Relaxed point defects in Al2SiO5 (P-1)

Each is one defect in a periodic cell, named by the atoms that it adds and removes. Nearby atoms may have rearranged, and its site needn't be the most stable one. Unless it was free, the lattice is the bulk crystal's, which may come from another functional.

One interstitial P atom (Al24O60PSi12, atomic moments summing to 0.6 μB), loosely relaxed in r2SCAN:
97
Lattice="5.5683 -2.2045 -7.5353 6.9454 6.9929 -0.0011 4.2025 -4.787 7.5352" pbc="T T T"
O 6.47 -2.48 -6.285
Al 9.076 0.579 -5.278
Al 6.259 0.739 -5.287
O 10.346 1.991 -5.297
O 7.565 -0.587 -5.145
Si 10.351 3.589 -4.99
O 4.967 -0.534 -4.757
Al 6.269 -1.98 -4.565
O 11.735 3.859 -4.175
O 7.775 -3.07 -4.072
O 9.061 3.935 -4.076
O 9.011 0.88 -3.429
O 6.352 0.949 -3.33
O 11.937 1.019 -3.298
Al 4.863 -0.191 -2.939
Al 10.5 -0.158 -2.907
O 11.76 -1.636 -2.796
O 6.171 -1.652 -2.748
Si 7.727 1.218 -2.499
Si 13.3 1.312 -2.461
O 3.567 -1.602 -2.366
O 9.224 -1.564 -2.385
Al 10.464 -2.925 -2.256
Al 4.876 -2.926 -2.221
Al 7.682 -2.736 -2.247
O 7.703 2.829 -2.159
Al 8.999 4.227 -2.235
O 13.268 2.905 -2.072
O 9.037 -3.986 -1.737
O 10.393 2.991 -1.729
O 4.611 0.339 -1.241
O 7.935 0.335 -1.142
O 2.138 0.449 -1.093
O 10.425 0.412 -1.138
O 13.347 0.448 -1.073
Si 4.716 1.891 -0.717
Al 3.518 -0.992 -0.622
Al 9.165 -0.992 -0.642
Al 14.638 -0.881 -0.585
Si 9.027 -5.04 -0.472
O 7.62 -2.148 -0.475
O 13.184 -2.123 -0.483
Si 10.407 1.918 -0.485
O 4.977 -2.169 -0.405
O 10.566 -2.167 -0.412
O 8.947 4.876 -0.424
O 6.252 1.676 -0.155
P 6.153 3.427 0.094
O 6.332 5.218 0.073
O 10.359 -4.797 0.424
O 3.555 2.119 0.434
O 11.728 2.171 0.421
O 7.723 -4.848 0.495
Si 6.314 -1.948 0.489
Si 11.888 -1.914 0.495
O 9.108 2.126 0.49
Al 7.669 0.867 0.601
Al 2.049 1.028 0.633
Al 13.134 0.988 0.653
Si 7.826 5.192 0.716
O 3.386 -0.45 1.11
O 8.955 -0.45 1.085
O 6.384 -0.455 1.155
O 11.887 -0.409 1.151
O 14.4 -0.352 1.153
O 6.303 -3.008 1.748
O 11.887 -2.978 1.745
O 7.883 4.196 2.029
O 3.494 -2.89 2.117
O 9.013 -2.898 2.093
Al 7.657 -4.25 2.265
O 7.481 1.639 2.276
Al 9.07 2.75 2.293
Al 11.823 2.929 2.265
O 13.063 1.561 2.394
Al 6.312 3.117 2.395
Si 3.468 -1.287 2.517
Si 8.985 -1.305 2.477
O 5.015 1.731 2.746
O 10.524 1.642 2.806
Al 6.208 0.22 2.87
Al 11.78 0.17 2.922
O 4.821 -0.96 3.349
O 10.354 -1.011 3.302
O 7.724 -0.823 3.377
O 7.546 -3.921 4.082
O 4.941 -3.82 4.195
O 8.989 3.047 4.159
Al 10.505 1.997 4.675
O 11.687 0.482 4.814
Si 6.293 -3.499 5.035
Al 10.387 -0.908 5.144
Al 7.644 -0.539 5.238
O 9.241 0.569 5.274
O 8.84 -1.981 5.425
O 6.278 -1.895 5.432
O 10.338 2.656 6.404

One interstitial P atom (Al24O60PSi12, charge +2, atomic moments summing to 0.6 μB), loosely relaxed in r2SCAN:
97
Lattice="5.5683 -2.2045 -7.5353 6.9454 6.9929 -0.0011 4.2025 -4.787 7.5352" pbc="T T T"
O 6.289 -2.66 -6.406
O 7.708 1.727 -5.797
O 10.485 1.935 -5.536
Al 9.23 0.688 -5.337
O 7.23 -0.799 -5.215
Si 10.328 3.497 -5.056
O 4.856 -0.517 -4.764
Al 5.87 -2.047 -4.731
O 11.653 3.749 -4.157
O 7.84 -2.979 -4.074
O 9.055 3.844 -4.124
P 8.346 -1.235 -3.979
O 6.39 0.952 -3.393
O 9.061 1.005 -3.437
O 12.013 1.063 -3.375
Al 4.888 -0.137 -2.91
Al 10.7 -0.063 -2.89
O 6.122 -1.718 -2.83
O 11.767 -1.642 -2.758
Si 7.719 1.332 -2.509
Si 13.339 1.298 -2.484
O 3.607 -1.55 -2.392
O 9.223 -1.604 -2.335
Al 9.027 4.256 -2.281
Al 10.504 -2.954 -2.2
Al 4.846 -2.935 -2.212
Al 7.59 -2.862 -2.096
O 7.673 2.906 -2.073
O 13.241 2.888 -2.05
O 9.022 -4.001 -1.737
O 4.828 2.989 -1.727
O 10.392 2.993 -1.748
O 10.395 0.42 -1.156
O 2.215 0.429 -1.126
O 4.789 0.417 -1.148
O 7.827 0.436 -1.134
O 13.373 0.429 -1.104
Al 3.539 -0.968 -0.65
Al 14.702 -0.971 -0.625
Al 9.147 -0.939 -0.593
Si 9.012 -5.08 -0.484
O 7.607 -2.1 -0.458
O 13.193 -2.138 -0.468
Si 4.837 1.918 -0.477
Si 10.409 1.936 -0.489
O 8.987 4.868 -0.505
O 10.55 -2.163 -0.393
O 4.978 -2.144 -0.406
O 6.348 4.811 -0.413
O 10.353 -4.827 0.393
O 6.186 2.159 0.398
O 11.745 2.156 0.4
O 7.716 -4.851 0.474
Si 6.3 -1.902 0.51
Si 11.894 -1.942 0.494
O 3.539 2.076 0.543
O 9.118 2.128 0.477
Si 7.692 5.036 0.459
Al 1.972 0.931 0.563
Al 7.615 0.975 0.611
Al 13.164 0.961 0.626
O 3.323 -0.456 1.093
O 8.934 -0.419 1.111
O 14.503 -0.413 1.104
O 6.358 -0.396 1.154
O 11.928 -0.442 1.153
O 6.288 -2.982 1.748
O 7.752 4.015 1.745
O 3.481 -2.904 2.077
O 9.007 -2.872 2.059
Al 10.389 -4.022 2.206
Al 11.834 2.904 2.233
Al 6.361 2.96 2.206
Al 7.623 -4.218 2.264
Al 9.08 2.718 2.27
Si 3.543 -1.333 2.449
O 13.092 1.548 2.375
O 7.586 1.561 2.372
Si 9.01 -1.283 2.505
O 10.546 1.655 2.78
O 5.125 1.759 2.791
Al 6.286 0.195 2.919
Al 11.772 0.157 2.91
O 4.84 -0.97 3.35
O 10.361 -1.003 3.36
O 7.731 -0.906 3.438
O 7.619 -3.837 4.107
O 9.047 3.158 4.115
O 4.984 -3.785 4.174
Al 10.523 2.039 4.63
O 11.75 0.544 4.75
Si 6.332 -3.477 5.025
O 9.196 0.657 5.159
Al 10.457 -0.719 5.305
Al 7.698 -0.539 5.278
O 6.326 -1.892 5.483
O 10.374 2.616 6.396

One interstitial P atom (Al24O60PSi12, charge +4, atomic moments summing to 0.7 μB), loosely relaxed in r2SCAN:
97
Lattice="5.5683 -2.2045 -7.5353 6.9454 6.9929 -0.0011 4.2025 -4.787 7.5352" pbc="T T T"
O 6.373 -2.589 -6.392
Al 9.179 0.698 -5.354
O 10.469 1.972 -5.442
O 7.557 -0.628 -4.98
Si 10.38 3.56 -5.008
Al 6.149 -2.136 -4.664
O 5.032 -0.485 -4.725
O 7.7 -3.14 -4.096
O 9.083 3.895 -4.088
O 11.723 3.857 -4.087
O 8.981 0.74 -3.494
O 11.965 1.081 -3.35
Si 7.819 -0.425 -3.282
O 6.553 0.925 -3.216
Al 4.751 -0.152 -2.934
Al 10.625 -0.045 -2.933
O 11.68 -1.611 -2.767
O 6.465 -1.461 -2.844
O 8.948 -1.455 -2.45
Si 13.315 1.329 -2.483
O 3.684 -1.546 -2.377
Al 10.513 -2.97 -2.267
Al 9.048 4.331 -2.289
Al 7.674 -2.919 -2.188
Al 11.756 3.985 -2.134
O 13.233 2.938 -2.038
O 7.631 2.987 -2.026
P 6.958 1.649 -1.854
O 9.083 -3.971 -1.708
O 10.328 2.984 -1.741
O 10.294 0.403 -1.164
O 4.772 0.45 -1.175
O 2.245 0.451 -1.125
O 7.72 0.528 -1.125
O 13.375 0.485 -1.091
Al 3.559 -0.958 -0.601
Al 9.183 -1.005 -0.551
Al 14.692 -0.902 -0.608
Si 9.065 -5.072 -0.46
O 10.552 -2.161 -0.461
O 7.638 -2.087 -0.482
O 13.189 -2.079 -0.489
Si 10.361 1.916 -0.481
Si 4.83 1.968 -0.497
O 8.999 4.903 -0.508
O 5.022 -2.125 -0.448
O 6.352 4.889 -0.412
O 10.429 -4.858 0.432
O 6.195 2.164 0.399
O 11.716 2.167 0.376
O 7.777 -4.826 0.498
Si 6.333 -1.902 0.498
Si 11.894 -1.889 0.465
O 3.543 2.139 0.505
O 9.07 2.115 0.489
Si 7.701 5.091 0.466
Al 2.083 0.936 0.599
Al 13.158 0.998 0.633
Al 7.645 0.943 0.768
O 3.356 -0.406 1.124
O 8.93 -0.422 1.126
O 11.906 -0.402 1.146
O 14.514 -0.381 1.133
O 6.362 -0.392 1.153
O 6.308 -2.969 1.734
O 11.89 -2.994 1.707
O 7.713 4.043 1.731
O 3.475 -2.872 2.041
Al 10.418 -4.012 2.056
O 9.047 -2.854 2.104
Al 7.642 -4.2 2.248
Al 11.824 2.948 2.218
Al 9.071 2.786 2.277
Al 6.325 2.986 2.25
O 7.552 1.599 2.437
O 13.096 1.586 2.369
Si 3.43 -1.307 2.505
Si 9.006 -1.26 2.551
O 5.039 1.719 2.743
O 10.538 1.7 2.783
Al 6.19 0.198 2.912
Al 11.776 0.201 2.906
O 10.354 -0.959 3.406
O 4.752 -0.937 3.387
O 7.703 -0.865 3.44
O 7.61 -3.834 4.086
O 9.03 3.219 4.119
O 4.985 -3.734 4.171
Al 10.514 2.131 4.615
O 11.762 0.599 4.754
Si 6.329 -3.45 5.031
O 9.162 0.755 5.157
Al 7.667 -0.46 5.265
Al 10.413 -0.535 5.303
O 6.35 -1.865 5.472
O 9.029 -1.716 5.799
O 10.394 2.653 6.395
